Relaxed surfaces of Zr2MnFe3 (P63/mmc)

Miller indices refer to the conventional cell with roughly a = 5.0 Å, c = 8.3 Å. A slab's termination, or an adsorbate's site, needn't be the most stable one. Unless it was free, the lattice is the bulk crystal's, which may come from another functional.

A (10-10) slab (18 Fe, 6 Mn and 12 Zr atoms, net moment 48.5 μB), relaxed in r2SCAN:
36
Lattice="5.0085 0 0 0 8.4277 0 0 0 26.5794" pbc="T T F"
Zr 0 4.715 7.509
Zr 0 7.927 7.509
Fe 2.504 6.321 7.558
Fe 1.205 2.107 8.288
Fe 3.803 2.107 8.288
Mn 2.504 0.018 8.929
Mn 2.504 4.196 8.929
Fe 1.235 6.321 9.652
Fe 3.773 6.321 9.652
Zr 0 0.526 10.392
Fe 2.504 2.107 10.436
Zr 0 3.688 10.392
Zr 2.504 4.752 11.835
Fe 0 6.321 11.826
Zr 2.504 7.89 11.835
Fe 1.255 2.107 12.578
Fe 3.754 2.107 12.578
Mn 0 0 13.29
Mn 0 4.214 13.29
Fe 1.255 6.321 14.001
Fe 3.754 6.321 14.001
Zr 2.504 0.538 14.744
Zr 2.504 3.676 14.744
Fe 0 2.107 14.753
Fe 2.504 6.321 16.144
Zr 0 4.74 16.187
Zr 0 7.901 16.187
Fe 1.235 2.107 16.928
Fe 3.773 2.107 16.928
Mn 2.504 4.232 17.65
Mn 2.504 8.409 17.65
Fe 1.205 6.321 18.291
Fe 3.803 6.321 18.291
Fe 2.504 2.107 19.021
Zr 0 0.501 19.071
Zr 0 3.713 19.071

A (0001) slab (12 Fe, 4 Mn and 8 Zr atoms, net moment 31.9 μB), relaxed in r2SCAN with the first 8 atoms held:
24
Lattice="5.0085 0 0 -2.5042 4.3375 0 0 0 30.2879" pbc="T T F"
Zr 0 2.892 13.281
Mn 0 0 13.821
Zr 2.504 1.446 14.36
Fe 0 1.452 15.928
Fe -1.247 3.611 15.928
Fe 1.247 3.611 15.928
Zr 2.504 1.446 17.495
Mn 0 0 18.035
Fe 0 1.474 7.598
Fe -1.227 3.6 7.598
Fe 1.227 3.6 7.598
Zr 2.504 1.446 8.99
Mn 0 0 9.609
Zr 0 2.892 10.162
Fe 1.259 0.727 11.711
Fe 3.749 0.727 11.711
Fe 2.504 2.883 11.711
Zr 0 2.892 18.542
Fe 1.251 0.722 20.152
Fe 3.758 0.722 20.152
Fe 2.504 2.893 20.152
Zr 0 2.892 21.605
Mn 0 0 22.344
Zr 2.504 1.446 22.65

A (10-11) slab (18 Fe, 6 Mn and 12 Zr atoms, net moment 51.1 μB), relaxed in r2SCAN with the first 12 atoms held:
36
Lattice="5.0085 0 0 2.5042 9.4784 0 0 0 25.9272" pbc="T T F"
Fe 2.504 4.3 11.426
Zr 2.504 7.311 11.357
Mn 2.504 1.762 11.753
Zr 5.008 5.691 12.149
Fe 5.008 8.702 12.08
Zr 5.008 0.621 12.791
Fe 1.247 3.303 13.362
Fe 3.762 3.303 13.362
Mn 2.504 5.509 13.681
Fe 3.762 7.714 13.999
Fe 6.255 7.714 13.999
Zr 2.504 0.918 14.571
Zr 5.008 9.313 7.629
Fe 5.008 6.462 7.672
Mn 5.008 3.668 7.779
Fe 5.008 1.099 8.274
Zr 2.504 7.621 8.327
Zr 2.504 2.659 8.949
Fe 3.769 5.273 9.492
Fe 6.248 5.273 9.492
Mn 5.008 7.505 9.845
Fe 1.254 0.222 10.147
Fe 3.754 0.222 10.147
Zr 5.008 2.897 10.701
Zr 5.008 5.3 15.211
Fe 5.008 2.347 15.315
Mn 2.504 9.25 15.577
Fe 2.504 6.732 15.923
Zr 2.504 3.7 16.161
Zr 5.008 8.12 16.567
Fe 1.254 1.261 17.164
Fe 3.755 1.261 17.164
Mn 5.008 3.557 17.714
Fe 3.782 5.88 17.764
Fe 6.235 5.88 17.764
Zr 2.504 8.411 18.255

A (10-12) slab (24 Fe, 8 Mn and 16 Zr atoms, net moment 64.5 μB), relaxed in r2SCAN:
48
Lattice="5.0085 0 0 0 12.0947 0 0 0 26.8559" pbc="T T F"
Zr 0 3.519 7.709
Fe 1.239 0.824 8.044
Fe 3.77 0.824 8.044
Zr 2.504 10.322 8.315
Fe 0 6.238 8.512
Mn 0 8.76 8.788
Mn 2.504 2.809 8.888
Fe 0 11.314 9.414
Zr 2.504 7.309 9.454
Fe 1.232 4.74 9.92
Fe 3.777 4.74 9.92
Zr 0 2.113 10.345
Zr 2.504 0.34 10.576
Fe 1.265 9.746 10.85
Fe 3.743 9.746 10.85
Zr 0 7.122 11.283
Fe 2.504 3.187 11.445
Mn 2.504 5.708 11.904
Mn 0 11.719 11.929
Fe 2.504 8.217 12.391
Zr 0 4.301 12.552
Fe 1.257 1.626 12.941
Fe 3.752 1.626 12.941
Zr 2.504 11.08 13.332
Zr 0 9.299 13.524
Fe 1.248 6.658 13.915
Fe 3.761 6.658 13.915
Zr 2.504 3.983 14.304
Fe 0 0.068 14.465
Mn 2.504 8.661 14.927
Mn 0 2.576 14.952
Fe 0 5.098 15.411
Zr 2.504 1.162 15.573
Fe 1.239 10.634 16.006
Fe 3.769 10.634 16.006
Zr 0 7.945 16.28
Zr 2.504 6.171 16.511
Fe 1.273 3.544 16.936
Fe 3.736 3.544 16.936
Zr 0 0.975 17.402
Fe 2.504 9.065 17.442
Mn 0 5.475 17.968
Mn 2.504 11.619 18.068
Fe 2.504 2.047 18.344
Zr 0 10.057 18.541
Fe 1.266 7.46 18.812
Fe 3.743 7.46 18.812
Zr 2.504 4.766 19.147

A (11-20) slab (30 Fe, 10 Mn and 20 Zr atoms, net moment 81.2 μB), relaxed in r2SCAN with the first 24 atoms held:
60
Lattice="8.4277 0 0 0 8.675 0 0 0 26.2746" pbc="T T F"
Zr 0.539 1.446 11.262
Zr 3.674 1.446 11.262
Fe 6.321 2.885 11.262
Mn 0 4.337 11.262
Mn 4.214 4.337 11.262
Fe 2.107 5.79 11.262
Zr 4.753 7.229 11.262
Zr 7.888 7.229 11.262
Fe 6.321 0.726 12.508
Fe 2.107 3.611 12.52
Fe 6.321 5.064 12.52
Fe 2.107 7.949 12.508
Mn 0 0 13.766
Mn 4.214 0 13.766
Fe 2.107 1.452 13.766
Zr 4.753 2.892 13.766
Zr 7.888 2.892 13.766
Zr 0.539 5.783 13.766
Zr 3.674 5.783 13.766
Fe 6.321 7.223 13.766
Fe 6.321 0.726 15.024
Fe 2.107 3.611 15.013
Fe 6.321 5.064 15.013
Fe 2.107 7.949 15.024
Fe 6.321 0.767 7.627
Fe 2.107 7.908 7.627
Fe 2.107 3.713 7.652
Fe 6.321 4.962 7.652
Mn 0 0 8.736
Mn 4.214 0 8.736
Zr 4.715 2.847 8.734
Zr 7.926 2.847 8.734
Zr 0.501 5.828 8.734
Zr 3.713 5.828 8.734
Fe 2.107 1.463 8.797
Fe 6.321 7.212 8.797
Fe 6.321 0.726 10.018
Fe 2.107 3.633 9.983
Fe 6.321 5.042 9.983
Fe 2.107 7.949 10.018
Zr 0.538 1.449 16.254
Zr 3.675 1.449 16.254
Fe 6.321 2.877 16.291
Mn 0 4.337 16.291
Mn 4.214 4.337 16.291
Fe 2.107 5.798 16.291
Zr 4.752 7.226 16.254
Zr 7.889 7.226 16.254
Fe 6.321 0.772 17.526
Fe 2.107 7.903 17.526
Fe 2.107 3.66 17.563
Fe 6.321 5.015 17.563
Fe 2.107 1.501 18.564
Fe 6.321 7.173 18.564
Zr 4.715 2.884 18.706
Zr 7.927 2.884 18.706
Zr 0.501 5.791 18.706
Zr 3.713 5.791 18.706
Mn 0 0 18.842
Mn 4.214 0 18.842

A (10-13) slab (30 Fe, 10 Mn and 20 Zr atoms, net moment 80.6 μB), relaxed in r2SCAN with the first 19 atoms held:
60
Lattice="5.0085 0 0 2.5042 15.5032 0 0 0 26.5895" pbc="T T F"
Fe 3.751 13.617 11.232
Fe 6.266 13.617 11.232
Zr 2.504 0.784 11.37
Fe 5.008 4.655 12.016
Mn 2.504 8.222 12.216
Fe 5.008 11.789 12.416
Zr 5.008 0.157 13.062
Fe 1.258 2.827 13.2
Fe 3.751 2.827 13.2
Zr 2.504 5.502 13.335
Mn 5.008 14.153 13.395
Zr 5.008 7.302 13.455
Fe 3.762 9.977 13.59
Fe 6.255 9.977 13.59
Zr 2.504 12.647 13.728
Fe 2.504 1.014 14.374
Mn 5.008 4.581 14.574
Fe 2.504 8.148 14.774
Zr 5.008 12.019 15.419
Mn 5.008 0.058 7.429
Fe 2.504 3.44 7.851
Zr 5.008 7.485 8.422
Mn 2.504 5.875 8.584
Fe 3.755 10.043 8.642
Fe 6.262 10.043 8.642
Zr 2.504 12.809 8.644
Zr 5.008 14.674 8.74
Fe 1.265 1.738 8.968
Fe 3.744 1.738 8.968
Zr 5.008 4.342 8.966
Fe 2.504 8.27 9.691
Mn 5.008 11.917 9.791
Fe 2.504 15.426 10.046
Zr 2.504 3.803 10.707
Fe 1.24 6.46 10.796
Fe 3.769 6.46 10.796
Zr 5.008 9.161 11.028
Mn 5.008 2.296 11.062
Zr 2.504 10.965 11.108
Fe 3.759 14.678 15.573
Fe 6.258 14.678 15.573
Zr 5.008 1.837 15.674
Zr 2.504 3.634 15.765
Mn 2.504 10.528 15.755
Fe 1.263 6.339 15.993
Fe 3.745 6.339 15.993
Zr 5.008 9.001 16.068
Fe 2.504 12.915 16.778
Mn 2.504 0.867 17.012
Fe 5.008 4.528 17.103
Zr 2.504 8.466 17.8
Fe 3.798 11.071 17.83
Fe 6.219 11.071 17.83
Zr 5.008 13.617 18.036
Zr 2.504 15.494 18.085
Fe 1.247 2.739 18.158
Fe 3.762 2.739 18.158
Mn 5.008 6.931 18.198
Zr 2.504 5.316 18.365
Fe 5.008 9.352 18.927

A (11-22) slab (30 Fe, 10 Mn and 20 Zr atoms, net moment 84.2 μB), relaxed in r2SCAN with the first 22 atoms held:
60
Lattice="8.675 0 0 0 9.8036 0 0 0 24.9631" pbc="T T F"
Mn 0 1.064 10.729
Fe 3.611 3.512 10.734
Fe 7.949 3.517 10.724
Mn 4.337 5.966 10.729
Fe 0.726 8.414 10.734
Fe 5.064 8.419 10.724
Zr 5.783 1.527 11.005
Zr 7.229 6.429 11.005
Fe 1.452 2.875 11.806
Fe 2.885 7.777 11.806
Zr 5.783 4.222 12.606
Zr 7.229 9.124 12.606
Fe 3.611 2.238 12.877
Fe 7.949 2.232 12.887
Mn 0 4.686 12.882
Fe 0.726 7.14 12.877
Fe 5.064 7.134 12.887
Mn 4.337 9.588 12.882
Zr 1.446 0.248 13.158
Zr 2.892 5.15 13.158
Fe 5.79 1.596 13.958
Fe 7.223 6.497 13.958
Fe 2.837 0.445 7.679
Fe 1.5 5.347 7.679
Zr 7.246 1.894 8.342
Zr 5.767 6.795 8.342
Mn 4.378 2.315 8.508
Mn 8.634 7.216 8.508
Fe 3.598 4.844 8.646
Fe 7.965 4.761 8.645
Fe 0.739 9.746 8.646
Fe 5.048 9.663 8.645
Zr 1.499 2.816 8.842
Zr 2.839 7.718 8.842
Fe 5.81 4.155 9.674
Fe 7.202 9.057 9.674
Zr 2.893 0.61 10.474
Zr 1.444 5.512 10.474
Zr 1.448 2.938 14.757
Zr 2.889 7.84 14.757
Fe 3.611 0.956 15.045
Fe 0.726 5.858 15.045
Fe 7.938 0.973 15.055
Mn 4.313 3.392 15.053
Fe 5.075 5.874 15.055
Mn 0.024 8.294 15.053
Zr 7.218 3.833 15.279
Zr 5.795 8.735 15.279
Fe 1.449 0.334 16.116
Fe 2.889 5.235 16.116
Zr 5.749 1.607 16.851
Zr 7.264 6.509 16.851
Fe 5.093 4.52 17.072
Fe 0.777 4.629 17.09
Fe 7.92 9.422 17.072
Fe 3.56 9.531 17.09
Mn 8.652 2.157 17.27
Mn 4.36 7.059 17.27
Zr 2.876 2.581 17.416
Zr 1.462 7.483 17.416

A (20-21) slab (30 Fe, 10 Mn and 20 Zr atoms, net moment 85 μB), relaxed in r2SCAN with the first 20 atoms held:
60
Lattice="5.0085 0 0 2.5042 17.4046 0 0 0 25.0171" pbc="T T F"
Mn 5.008 16.324 10.65
Fe 2.504 5.402 10.819
Fe 3.751 14.102 10.829
Fe 6.266 14.102 10.829
Zr 2.504 11.36 10.866
Zr 5.008 6.919 11.216
Mn 2.504 3 11.701
Zr 2.504 16.486 12.185
Zr 5.008 12.044 12.535
Fe 2.504 0.598 12.582
Fe 3.762 9.302 12.573
Fe 6.255 9.302 12.573
Mn 2.504 7.081 12.751
Fe 1.247 4.859 12.929
Fe 3.762 4.859 12.929
Fe 2.504 13.564 12.92
Zr 5.008 2.117 12.966
Zr 5.008 15.081 13.316
Mn 2.504 11.162 13.801
Zr 5.008 7.243 14.285
Mn 5.008 4.005 7.429
Zr 2.504 0.161 8.076
Zr 2.504 13.113 8.339
Fe 5.008 1.61 8.435
Mn 5.008 8.135 8.386
Fe 3.737 10.446 8.477
Fe 6.28 10.446 8.477
Fe 5.008 14.711 8.749
Zr 2.504 3.208 8.782
Fe 1.23 5.861 8.831
Fe 3.779 5.861 8.831
Zr 2.504 16.171 9.186
Mn 5.008 12.281 9.598
Zr 2.504 8.299 9.954
Zr 5.008 3.854 10.446
Fe 1.255 1.135 10.469
Fe 3.753 1.135 10.469
Fe 5.008 9.826 10.479
Zr 2.504 2.784 14.637
Fe 1.27 0.048 14.684
Fe 3.739 0.048 14.684
Fe 2.504 8.783 14.67
Mn 2.504 15.223 14.849
Fe 5.008 4.326 15.021
Zr 5.008 10.322 15.049
Fe 3.75 13.013 15.034
Fe 6.267 13.013 15.034
Zr 2.504 5.858 15.543
Mn 5.008 1.868 15.91
Zr 5.008 15.376 16.322
Fe 1.237 8.288 16.633
Fe 3.771 8.288 16.633
Zr 2.504 10.954 16.705
Fe 2.504 16.84 16.748
Fe 1.27 3.709 17.023
Fe 3.738 3.709 17.023
Fe 5.008 12.54 17.036
Mn 5.008 6.028 17.077
Zr 2.504 1.033 17.163
Zr 2.504 13.984 17.419

A (21-30) slab (42 Fe, 14 Mn and 28 Zr atoms, net moment 115.5 μB), relaxed in r2SCAN:
84
Lattice="8.4277 0 0 0 13.2512 0 0 0 25.9294" pbc="T T F"
Fe 6.321 5.763 7.602
Zr 4.692 12.551 7.619
Zr 7.95 12.551 7.619
Fe 2.107 4.413 7.875
Fe 2.107 11.052 7.946
Mn 4.226 9.537 7.951
Mn 8.416 9.537 7.951
Fe 6.321 1.374 8.391
Fe 6.321 8.033 8.456
Zr 0.499 6.631 8.596
Zr 3.715 6.631 8.596
Fe 2.107 0.032 8.684
Zr 4.723 3.709 9.084
Zr 7.919 3.709 9.084
Fe 6.321 10.497 9.114
Fe 2.107 9.008 9.402
Fe 2.107 2.408 9.452
Mn 0.01 0.948 9.738
Mn 4.204 0.948 9.738
Fe 6.321 6.111 9.927
Fe 6.321 12.769 10.009
Fe 2.107 4.725 10.194
Zr 0.531 11.372 10.25
Zr 3.683 11.372 10.25
Fe 6.321 1.906 10.801
Zr 4.748 8.524 10.756
Zr 7.893 8.524 10.756
Fe 2.107 7.107 10.997
Fe 2.107 0.48 11.119
Mn 0.001 5.665 11.284
Mn 4.213 5.665 11.284
Fe 6.321 4.238 11.575
Fe 6.321 10.892 11.595
Zr 0.533 2.847 11.879
Zr 3.681 2.847 11.879
Fe 2.107 9.462 11.864
Zr 4.748 0.004 12.448
Zr 7.894 0.004 12.448
Fe 6.321 6.621 12.383
Fe 2.107 5.213 12.682
Fe 2.107 11.836 12.72
Mn 0 10.412 12.965
Mn 4.214 10.412 12.965
Fe 6.321 2.359 13.247
Fe 6.321 8.987 13.21
Fe 2.107 0.951 13.546
Zr 0.534 7.568 13.481
Zr 3.68 7.568 13.481
Zr 4.747 4.725 14.05
Zr 7.894 4.725 14.05
Fe 6.321 11.361 14.065
Fe 2.107 9.931 14.334
Fe 2.107 3.334 14.355
Mn -0.001 1.907 14.645
Mn 4.215 1.907 14.645
Fe 6.321 7.092 14.811
Fe 6.321 0.465 14.933
Fe 2.107 5.666 15.128
Zr 0.535 12.3 15.173
Zr 3.679 12.3 15.173
Fe 6.321 2.847 15.736
Zr 4.745 9.451 15.679
Zr 7.896 9.451 15.679
Fe 2.107 8.055 15.921
Fe 2.107 1.461 16.002
Mn 4.224 6.624 16.191
Mn 8.418 6.624 16.191
Fe 6.321 5.164 16.477
Fe 6.321 11.815 16.527
Zr 0.509 3.863 16.846
Zr 3.705 3.863 16.846
Fe 2.107 10.326 16.815
Fe 6.321 7.54 17.246
Zr 4.713 0.941 17.333
Zr 7.929 0.941 17.333
Fe 2.107 6.198 17.538
Fe 2.107 12.79 17.474
Fe 6.321 9.771 17.983
Mn 0.012 11.286 17.979
Mn 4.202 11.286 17.979
Fe 6.321 3.159 18.054
Fe 2.107 1.809 18.328
Zr 0.478 8.272 18.31
Zr 3.736 8.272 18.31

A (20-23) slab (42 Fe, 14 Mn and 28 Zr atoms, net moment 115 μB), relaxed in r2SCAN with the first 36 atoms held:
84
Lattice="5.0085 0 0 2.5042 21.2939 0 0 0 27.487" pbc="T T F"
Fe 2.504 4.801 11.411
Fe 3.751 15.454 11.404
Fe 6.266 15.454 11.404
Mn 2.504 7.356 11.549
Fe 2.504 9.911 11.687
Fe 3.762 20.552 11.695
Fe 6.255 20.552 11.695
Zr 2.504 12.886 12.165
Mn 5.008 1.37 12.407
Zr 5.008 6.046 12.364
Zr 2.504 17.988 12.451
Zr 5.008 11.148 12.65
Fe 1.258 3.481 13.12
Fe 3.751 3.481 13.12
Fe 5.008 14.122 13.128
Mn 5.008 16.678 13.266
Fe 1.247 8.58 13.411
Fe 3.762 8.58 13.411
Fe 5.008 19.233 13.404
Zr 2.504 0.913 13.882
Mn 2.504 10.692 14.124
Zr 2.504 15.367 14.081
Zr 2.504 6.016 14.168
Zr 2.504 20.47 14.367
Fe 5.008 2.15 14.845
Fe 3.762 12.803 14.837
Fe 6.255 12.803 14.837
Mn 5.008 4.705 14.983
Fe 5.008 7.261 15.12
Fe 3.751 17.902 15.128
Fe 6.266 17.902 15.128
Zr 5.008 10.235 15.598
Zr 2.504 3.395 15.797
Mn 5.008 20.013 15.841
Zr 5.008 15.338 15.884
Zr 2.504 8.498 16.083
Zr 5.008 4.616 7.681
Fe 5.008 7.452 8.121
Mn 5.008 9.967 8.064
Fe 1.237 1.984 8.401
Fe 3.772 1.984 8.401
Fe 5.008 12.699 8.399
Mn 2.504 4.076 8.936
Zr 2.504 8.641 8.89
Zr 5.008 15.531 8.869
Zr 5.008 20.76 9.061
Zr 2.504 13.721 9.237
Fe 1.23 6.147 9.704
Fe 3.779 6.147 9.704
Fe 2.504 16.638 9.738
Mn 2.504 19.272 9.729
Fe 5.008 0.584 9.996
Fe 3.755 11.21 9.971
Fe 6.262 11.21 9.971
Zr 5.008 3.586 10.476
Zr 5.008 8.676 10.736
Mn 5.008 13.348 10.712
Zr 5.008 18.051 10.697
Zr 2.504 1.873 10.972
Fe 2.504 11.466 16.541
Fe 1.238 0.861 16.594
Fe 3.771 0.861 16.594
Mn 2.504 13.999 16.678
Fe 1.269 5.968 16.837
Fe 3.739 5.968 16.837
Fe 2.504 16.575 16.865
Zr 2.504 19.515 17.27
Zr 5.008 12.691 17.45
Zr 5.008 3.516 17.638
Mn 5.008 8.059 17.604
Zr 5.008 17.769 17.932
Fe 1.291 10.157 18.219
Fe 3.717 10.157 18.219
Fe 5.008 20.814 18.242
Fe 2.504 4.711 18.443
Mn 2.504 2.168 18.473
Fe 3.755 15.158 18.5
Fe 6.262 15.158 18.5
Zr 2.504 7.63 18.931
Zr 2.504 12.548 19.147
Zr 5.008 0.729 19.156
Mn 2.504 17.309 19.423
Fe 3.704 19.585 19.801
Fe 6.313 19.585 19.801
